Relaxed structures: Pm-3m LaZn(100) on I-4 ZnAl2Te4(100)

10 cells of LaZn(100) on 2 of ZnAl2Te4(100), with [03-1] along [001]; the film is strained by +1.7% and +0.2% in the plane and −1.2% along its normal. The learned potential PET-MAD placed the film on the substrate, for up to three pairs of terminations. DFT then relaxed up to 6 Å on each side of the interface, with the rest of the substrate held and the rest of the film rigid, and the same atoms of each slab alone.

The interface (24 Al, 40 La, 48 Te and 52 Zn atoms), relaxed in r2SCAN+rVV10:
164
Lattice="0 11.8358 0 -12.012 0 0 0 0 46.08" pbc="T T F"
Te -7.456 7.337 6.968
Te -1.45 7.337 6.968
Te -10.567 10.41 7.051
Te -4.561 10.41 7.051
Al -6.044 8.815 8.473
Al -0.038 8.815 8.473
Zn -8.61 6.426 8.996
Zn -2.604 6.426 8.996
Al -9.418 11.357 9.065
Al -3.412 11.357 9.065
Te -10.584 1.603 10.073
Te -4.578 1.603 10.073
Te -7.423 4.353 10.103
Te -1.417 4.353 10.103
Te -10.53 7.556 10.304
Te -4.524 7.556 10.304
Te -7.498 10.209 10.295
Te -1.492 10.209 10.295
Zn -6.01 0.029 11.713
Zn -0.004 0.029 11.713
Al -8.997 2.972 11.704
Al -2.991 2.972 11.704
Al -12.007 5.905 11.699
Al -6.001 5.905 11.699
Te -7.575 7.488 13.113
Te -1.569 7.488 13.113
Te -10.422 10.266 13.133
Te -4.416 10.266 13.133
Te -7.44 1.57 13.289
Te -1.434 1.57 13.289
Te -10.599 4.348 13.269
Te -4.593 4.348 13.269
Al -9.009 0 14.703
Al -3.003 0 14.703
Zn -9.009 5.918 14.703
Zn -3.003 5.918 14.703
Al -6.006 8.877 14.703
Al 0 8.877 14.703
Te -10.578 1.57 16.116
Te -4.572 1.57 16.116
Te -7.419 4.348 16.136
Te -1.413 4.348 16.136
Te -10.443 7.488 16.292
Te -4.437 7.488 16.292
Te -7.596 10.266 16.272
Te -1.59 10.266 16.272
Zn -6.006 0 17.706
Zn 0 0 17.706
Al -9.009 2.959 17.706
Al -3.003 2.959 17.706
Al -6.006 5.918 17.706
Al 0 5.918 17.706
Te -7.575 7.488 19.119
Te -1.569 7.488 19.119
Te -10.422 10.266 19.139
Te -4.416 10.266 19.139
Te -7.44 1.57 19.295
Te -1.434 1.57 19.295
Te -10.599 4.348 19.275
Te -4.593 4.348 19.275
Al -3.004 0.021 20.73
Zn -2.896 5.833 20.72
Zn -8.968 5.869 20.714
Al -6.014 8.898 20.654
Al -0.084 8.991 20.707
Al -8.987 11.791 20.692
Te -10.703 1.329 22.037
Te -4.634 1.548 22.069
Te -4.648 7.35 22.183
Te -10.592 7.468 22.194
Te -1.22 4.5 22.308
Te -7.443 10.329 22.301
Te -1.587 10.331 22.448
Te -7.611 4.779 22.684
Al -9.01 2.729 23.391
Al -3.141 3.198 23.483
Al -0.385 6.59 24.006
Zn -9.145 8.837 24.006
Zn -4.806 11.369 24
Al -6.633 7.412 24.217
Te -7.275 1.249 24.685
La -3.153 8.466 24.808
La -11.553 11.689 24.923
Te -4.077 5.242 25.019
Te -2.228 1.639 25.437
Te -10.715 2.992 25.442
La -9.032 5.769 25.669
La -7.255 10.089 25.974
La -1.234 4.655 26.395
La -11.19 8.408 26.39
La -5.163 2.709 26.589
La -3.646 11.112 27.021
La -5.976 6.689 27.161
La -8.715 1.585 27.453
Zn -0.883 10.307 27.938
Zn -10.014 10.702 27.987
Zn -8.651 7.981 28.238
Zn -2.388 2.139 28.405
Zn -7.295 4.174 28.384
Zn -11.119 3.466 28.5
Zn -6.025 0.365 28.579
Zn -3.662 5.079 28.562
Zn -11.881 6.311 28.574
Zn -5.174 9.167 28.63
La -2.446 7.804 29.792
La -12 0.649 29.938
La -9.536 5.509 30.197
La -7.489 10.144 30.223
La -4.974 2.925 30.268
La -3.444 11.39 30.268
La -8.513 1.959 30.411
La -1.317 4.213 30.422
La -6.058 6.551 30.358
La -11.01 8.955 30.41
Zn -6.099 0.675 32.127
Zn -2.496 1.859 32.127
Zn -10.904 3.042 32.127
Zn -7.301 4.226 32.127
Zn -3.697 5.409 32.127
Zn -0.093 6.593 32.127
Zn -8.502 7.776 32.127
Zn -4.898 8.96 32.127
Zn -1.295 10.144 32.127
Zn -9.703 11.327 32.127
La -0.093 0.675 33.972
La -8.502 1.859 33.972
La -4.898 3.042 33.972
La -1.295 4.226 33.972
La -9.703 5.409 33.972
La -6.099 6.593 33.972
La -2.496 7.776 33.972
La -10.904 8.96 33.972
La -7.301 10.144 33.972
La -3.697 11.327 33.972
Zn -6.091 0.675 35.814
Zn -2.488 1.859 35.814
Zn -10.896 3.043 35.814
Zn -7.292 4.226 35.814
Zn -3.689 5.41 35.814
Zn -0.085 6.593 35.814
Zn -8.494 7.777 35.814
Zn -4.89 8.96 35.814
Zn -1.286 10.144 35.814
Zn -9.695 11.328 35.814
La -0.09 0.668 37.656
La -8.498 1.851 37.656
La -4.895 3.035 37.656
La -1.291 4.219 37.656
La -9.7 5.402 37.656
La -6.096 6.586 37.656
La -2.492 7.769 37.656
La -10.901 8.953 37.656
La -7.297 10.136 37.656
La -3.694 11.32 37.656
Zn -6.092 0.669 39.282
Zn -2.489 1.852 39.282
Zn -10.897 3.036 39.282
Zn -7.293 4.219 39.282
Zn -3.69 5.403 39.282
Zn -0.086 6.587 39.282
Zn -8.495 7.77 39.282
Zn -4.891 8.954 39.282
Zn -1.287 10.137 39.282
Zn -9.696 11.321 39.282

The strained slab of Pm-3m LaZn(100) alone (40 La and 40 Zn atoms), relaxed in r2SCAN+rVV10:
80
Lattice="0 11.8358 0 -12.012 0 0 0 0 25.6" pbc="T T F"
La -0.149 0.616 6.56
La -8.557 1.796 6.563
La -4.957 2.984 6.56
La -1.353 4.164 6.556
La -9.763 5.349 6.562
La -6.159 6.535 6.557
La -2.552 7.715 6.561
La -10.965 8.901 6.559
La -7.36 10.081 6.558
La -3.754 11.266 6.561
Zn -6.156 0.612 8.182
Zn -2.552 1.798 8.181
Zn -10.961 2.983 8.185
Zn -7.357 4.166 8.183
Zn -3.752 5.346 8.18
Zn -0.149 6.527 8.183
Zn -8.557 7.715 8.182
Zn -4.956 8.9 8.181
Zn -1.351 10.086 8.182
Zn -9.759 11.266 8.183
La -0.148 0.614 10.033
La -8.557 1.798 10.034
La -4.952 2.979 10.033
La -1.35 4.164 10.035
La -9.756 5.347 10.037
La -6.152 6.53 10.032
La -2.551 7.715 10.03
La -10.958 8.896 10.029
La -7.354 10.082 10.033
La -3.752 11.267 10.034
Zn -6.157 0.615 11.862
Zn -2.553 1.798 11.862
Zn -10.962 2.982 11.862
Zn -7.358 4.166 11.862
Zn -3.754 5.349 11.862
Zn -0.151 6.533 11.862
Zn -8.559 7.716 11.862
Zn -4.956 8.9 11.862
Zn -1.352 10.084 11.862
Zn -9.76 11.267 11.862
La -0.151 0.615 13.707
La -8.559 1.798 13.707
La -4.956 2.982 13.707
La -1.352 4.166 13.707
La -9.76 5.349 13.707
La -6.157 6.533 13.707
La -2.553 7.716 13.707
La -10.962 8.9 13.707
La -7.358 10.084 13.707
La -3.754 11.267 13.707
Zn -6.149 0.616 15.549
Zn -2.545 1.799 15.549
Zn -10.953 2.983 15.549
Zn -7.35 4.166 15.549
Zn -3.746 5.35 15.549
Zn -0.142 6.533 15.549
Zn -8.551 7.717 15.549
Zn -4.947 8.9 15.549
Zn -1.344 10.084 15.549
Zn -9.752 11.268 15.549
La -0.147 0.608 17.391
La -8.556 1.791 17.391
La -4.952 2.975 17.391
La -1.349 4.159 17.391
La -9.757 5.342 17.391
La -6.153 6.526 17.391
La -2.55 7.709 17.391
La -10.958 8.893 17.391
La -7.355 10.076 17.391
La -3.751 11.26 17.391
Zn -6.149 0.609 19.017
Zn -2.546 1.792 19.017
Zn -10.954 2.976 19.017
Zn -7.351 4.159 19.017
Zn -3.747 5.343 19.017
Zn -0.143 6.527 19.017
Zn -8.552 7.71 19.017
Zn -4.948 8.894 19.017
Zn -1.345 10.077 19.017
Zn -9.753 11.261 19.017

The strained slab of Pm-3m LaZn(100) alone (40 La and 40 Zn atoms), relaxed in r2SCAN+rVV10:
80
Lattice="0 11.8358 0 -12.012 0 0 0 0 25.6" pbc="T T F"
Zn -9.674 5.509 6.313
Zn -3.64 11.414 6.313
Zn -11.58 0.437 6.528
Zn -8.773 1.471 6.531
Zn -4.55 3.603 6.533
Zn -1.751 4.639 6.527
Zn -5.562 6.361 6.527
Zn -2.764 7.398 6.536
Zn -10.56 9.514 6.539
Zn -7.768 10.551 6.527
La -5.968 0.806 8.124
La -2.403 1.86 8.127
La -10.921 3.219 8.12
La -7.357 4.271 8.126
La -11.978 6.726 8.138
La -8.407 7.776 8.126
La -4.918 9.14 8.118
La -1.349 10.188 8.141
La -3.659 5.498 8.596
La -9.668 11.418 8.597
Zn -9.666 5.497 10.022
Zn -3.664 11.416 10.022
Zn -0.146 0.811 10.097
Zn -8.424 2.038 10.097
Zn -4.905 3.042 10.096
Zn -1.166 4.269 10.094
Zn -6.15 6.725 10.094
Zn -2.426 7.954 10.102
Zn -10.902 8.96 10.102
Zn -7.174 10.191 10.092
La -6.064 0.765 11.942
La -2.46 1.948 11.942
La -10.869 3.132 11.942
La -7.265 4.316 11.942
La -3.661 5.499 11.942
La -0.058 6.683 11.942
La -8.466 7.866 11.942
La -4.862 9.05 11.942
La -1.259 10.233 11.942
La -9.667 11.417 11.942
Zn -0.058 0.765 13.787
Zn -8.466 1.948 13.787
Zn -4.862 3.132 13.787
Zn -1.259 4.316 13.787
Zn -9.667 5.499 13.787
Zn -6.064 6.683 13.787
Zn -2.46 7.866 13.787
Zn -10.869 9.05 13.787
Zn -7.265 10.233 13.787
Zn -3.661 11.417 13.787
La -6.065 0.764 15.565
La -2.461 1.948 15.565
La -10.869 3.131 15.565
La -7.266 4.315 15.565
La -3.662 5.498 15.565
La -0.059 6.682 15.565
La -8.467 7.865 15.565
La -4.863 9.049 15.565
La -1.26 10.233 15.565
La -9.668 11.416 15.565
Zn -0.056 0.76 17.475
Zn -8.464 1.943 17.475
Zn -4.86 3.127 17.475
Zn -1.257 4.31 17.475
Zn -9.665 5.494 17.475
Zn -6.061 6.678 17.475
Zn -2.458 7.861 17.475
Zn -10.866 9.045 17.475
Zn -7.263 10.228 17.475
Zn -3.659 11.412 17.475
La -6.065 0.756 19.097
La -2.461 1.94 19.097
La -10.87 3.123 19.097
La -7.266 4.307 19.097
La -3.663 5.49 19.097
La -0.059 6.674 19.097
La -8.467 7.858 19.097
La -4.864 9.041 19.097
La -1.26 10.225 19.097
La -9.668 11.408 19.097
